Relaxed structures from a DFT study of these cases:
- an O dangling bond (backed by one Si) with added CH3 near the interface of SiO2 on Si(001)
- an O dangling bond (backed by one Si) near the interface of SiO2 on Si(001)

They can include metastable forms and reference structures, such as a clean host or a free molecule. Learned potentials proposed many of the starting structures, and made any amorphous part.

A periodic cell (CH8O86Si166), relaxed in HSE06:
261
Lattice="12.1738 0 0 0 12.1738 0 -0.3008 0.1299 29.8115" pbc="T T T"
O 0.963 8.336 0.018
O 5.981 6.081 0.127
Si 9.367 11.271 0.121
O 3.823 1.384 0.245
Si 2.459 8.959 0.399
O 10.434 10.126 0.499
Si 2.272 0.926 0.558
Si 4.491 5.559 0.642
Si 11.721 7.694 0.643
Si 7.128 10.577 0.649
Si 5.299 1.922 0.722
Si 7.464 6.624 0.698
Si 11.91 3.92 0.755
Si 9.565 3.302 0.919
O 9.866 0.338 1.011
Si 2.332 10.986 1.691
Si 3.521 7.351 1.82
Si 6.122 0.084 1.946
Si 7.21 8.601 1.948
Si 10.914 9.45 1.934
Si 1.121 2.442 1.959
Si 12.101 5.885 1.994
Si 4.825 3.746 2.078
Si 8.418 4.979 2.06
Si 9.663 1.409 2.232
Si 5.325 8.021 3.243
Si 0.525 10.425 3.173
Si 4.179 11.566 3.156
Si 2.923 3.152 3.321
Si 1.77 6.655 3.26
Si 9.046 9.106 3.34
Si 7.811 0.7 3.449
Si 6.644 4.295 3.422
Si 10.254 5.57 3.4
Si 11.589 1.79 3.454
Si 1.133 8.56 4.547
Si 3.551 1.231 4.563
Si 5.995 6.194 4.644
Si 4.756 9.813 4.635
Si 10.883 3.689 4.694
Si 2.369 4.932 4.722
Si 8.448 10.972 4.677
Si -0.042 12.119 4.727
Si 7.208 2.494 4.797
Si 9.659 7.359 4.768
Si 1.786 0.623 6.017
Si 5.333 1.847 6.021
Si 0.526 4.32 6.044
Si 4.205 5.544 6.038
Si 11.53 7.986 6.021
Si 2.934 9.168 5.975
Si 6.599 10.381 6.013
Si 10.267 11.57 6.048
Si 9.071 3.088 6.077
Si 7.803 6.752 6.058
Si 5.989 0.035 7.375
Si 9.674 1.244 7.392
Si 1.149 2.47 7.362
Si 4.78 3.691 7.377
Si 8.434 4.92 7.407
Si -0.068 6.15 7.386
Si 3.571 7.368 7.377
Si 7.209 8.575 7.408
Si 10.885 9.771 7.416
Si 2.363 10.98 7.377
Si 7.827 0.655 8.725
Si 11.499 1.875 8.733
Si 2.961 3.094 8.732
Si 6.604 4.288 8.749
Si 10.274 5.54 8.739
Si 1.757 6.741 8.741
Si 4.176 11.589 8.742
Si 5.392 7.955 8.762
Si 9.047 9.162 8.765
Si 0.535 10.412 8.751
Si -0.071 0.072 10.104
Si 3.566 1.262 10.081
Si 7.238 2.476 10.102
Si 10.902 3.71 10.092
Si 2.377 4.915 10.101
Si 5.991 6.109 10.121
Si 9.642 7.323 10.123
Si 1.127 8.566 10.081
Si 4.79 9.783 10.109
Si 8.44 11.017 10.089
Si 5.396 1.864 11.432
Si 9.069 3.121 11.45
Si 11.482 7.947 11.443
Si 2.951 9.155 11.428
Si 6.616 10.418 11.448
Si 10.263 11.648 11.441
Si 1.748 0.681 11.466
Si 0.569 4.294 11.456
Si 4.174 5.512 11.506
Si 7.82 6.697 11.492
Si 10.836 9.79 12.749
Si 2.334 10.98 12.748
Si 6.005 0.072 12.814
Si 9.688 1.319 12.807
Si 4.81 3.655 12.833
Si -0.03 6.122 12.788
Si 3.536 7.365 12.836
Si 7.196 8.569 12.767
Si 1.188 2.502 12.874
Si 8.452 4.883 12.897
Si 7.839 0.773 14.147
Si 5.381 8 14.139
Si 8.995 9.223 14.098
Si 0.503 10.345 14.07
Si 4.143 11.574 14.103
Si 11.501 1.924 14.199
Si 10.36 5.535 14.164
Si 1.739 6.713 14.226
Si 3.049 3.033 14.266
Si 6.587 4.245 14.253
Si 9.728 7.427 15.41
Si 8.376 11.088 15.419
Si -0.092 12.172 15.404
Si 5.982 6.182 15.457
Si 1.058 8.563 15.531
Si 4.776 9.807 15.516
Si 3.594 1.12 15.598
Si 10.933 3.744 15.617
Si 2.506 4.912 15.58
Si 7.166 2.425 15.728
Si 7.944 6.623 16.617
Si 6.436 10.957 16.744
Si 10.29 11.448 16.703
Si 1.789 0.113 16.788
Si 2.841 9.362 16.79
Si 8.904 3.598 16.874
Si 0.692 4.343 16.917
Si 11.265 8.473 16.866
Si 5.546 1.084 16.956
Si 4.314 5.591 16.979
O 8.315 5.109 17.113
O 10.746 9.967 17.228
O 2.336 10.83 17.289
O 0.427 5.783 17.625
H 4.803 4.357 17.662
H 10.047 0.153 17.877
O 7.831 7.671 17.86
O 3.076 8.42 18.117
O 6.855 10.186 18.142
O 1.292 0.765 18.194
O 1.045 3.34 18.154
O 9.255 3.161 18.413
O 11.372 7.861 18.375
Si 4.137 7.298 18.632
Si 7.005 8.703 18.776
Si 11.754 6.38 18.859
O 5.527 8.083 18.938
Si 1.595 2.102 19.027
O 10.417 5.508 19.046
Si 4.626 1.394 19.158
O 3.205 2.218 19.217
Si 9.687 4.184 19.602
O 4.368 12.063 19.739
O 3.738 6.641 20.069
O 5.644 2.162 20.159
O 0.485 6.41 20.18
O 7.818 8.845 20.161
O 0.786 1.99 20.427
O 8.413 4.665 20.441
O 10.756 3.414 20.497
H 2.25 10.933 20.532
O 6.075 5.728 20.813
Si 3.552 11.406 20.992
O 10.593 0.868 21.119
O 7.999 1.453 21.063
O 8.732 11.141 21.113
Si 11.537 2.194 21.167
Si 4.685 6.362 21.358
Si 6.556 2.03 21.486
Si 7.27 4.926 21.527
Si 8.161 9.681 21.496
Si 9.115 0.436 21.635
O 4.401 10.194 21.635
Si 0.591 6.925 21.696
O 1.778 8.004 21.863
O 3.351 0.361 22.143
O 6.744 3.508 22.104
O 11.367 7.6 22.121
O 5.04 7.719 22.151
O 4 5.255 22.317
O 9.271 8.996 22.415
O 6.821 9.745 22.378
H 0.933 9.808 22.448
O 5.85 1.079 22.603
O 0.824 5.619 22.621
Si 5.305 9.251 22.568
O 11.767 2.629 22.707
O 7.771 5.81 22.787
C 1.665 9.075 22.787
H 2.629 9.558 22.87
O 3.898 2.69 23.144
Si 4.323 1.14 23.168
O 9.982 4.571 23.217
Si 10.386 8.206 23.23
O 9.035 0.527 23.25
Si 3.886 4.236 23.563
Si 11.002 3.489 23.843
H 1.384 8.723 23.773
Si 8.95 5.629 23.874
O 9.7 7.034 24.109
Si 1.089 5.267 24.167
O 4.997 9.409 24.162
O 2.478 4.49 24.301
O 11.208 9.151 24.259
O 11.274 0.216 24.491
O 4.207 0.446 24.636
Si 9.829 0.923 24.59
O 10.093 2.506 24.741
O -0.072 4.28 24.722
O 5.053 4.51 24.659
O 1.117 6.633 25.02
O 1.666 11.983 24.953
O 4.807 7.045 25.129
O 8.407 5.089 25.286
Si 5.428 8.503 25.439
O 7.049 8.508 25.624
Si 0.203 12.14 25.628
Si 3.066 12.268 25.73
Si 4.951 5.608 25.844
O 9.024 0.442 25.882
Si 11.15 9.362 25.869
O 9.571 9.417 26.172
O -0.251 10.728 26.316
Si 1.108 7.345 26.471
O 2.243 8.499 26.485
O 0.315 1.293 26.589
O 11.858 8.108 26.631
O 2.904 1.376 26.713
O 6.285 5.738 26.731
Si 8.045 9.267 26.658
O 3.285 10.989 26.687
Si 7.752 5.072 26.754
O 3.69 5.228 26.759
O 7.44 10.758 26.846
O 4.791 8.974 26.855
O 7.454 3.56 27.211
Si 3.297 9.471 27.233
Si 8.269 12.102 27.193
Si 1.567 1.911 27.462
O 1.768 3.53 27.621
O 1.394 6.181 27.575
O 7.276 1.048 27.775
Si 2.495 4.989 27.806
O 8.72 5.887 27.769
O 8.122 8.467 28.055
Si 7.287 2.524 28.428
O 9.321 11.741 28.365
Si 8.725 7.155 28.809
O 2.99 9.391 28.822
O 1.295 1.204 28.893
H -0.169 4.282 29.156
H 6.031 10.494 29.224
O 5.897 2.605 29.266
O 3.175 5.162 29.267
O 10.252 7.441 29.336
O 8.557 2.822 29.372
